Relaxed point defects in Ho2InNi2 (Cmmm)

Each is one defect in a periodic cell, named by the atoms that it adds and removes. Nearby atoms may have rearranged, and its site needn't be the most stable one. Unless it was free, the lattice is the bulk crystal's, which may come from another functional.

One interstitial H atom (HHo4In2Ni4), relaxed in r2SCAN with the lattice free:
11
Lattice="0 0 -7.3032 3.9197 -0.003 10.9548 1.9649 -7.0289 0" pbc="T T T"
Ni 1.958 -4.316 -3.51
H 1.962 -4.351 -1.783
Ho 1.985 -2.074 -1.783
Ni 1.958 -4.316 -0.056
Ho 3.816 -5.157 1.868
Ho 1.942 -2.134 1.869
In 3.917 -0.113 3.635
Ni 3.923 -2.853 3.68
Ho 4.023 -5.161 5.52
Ni 3.923 -2.853 7.36
In 3.917 -0.113 7.405
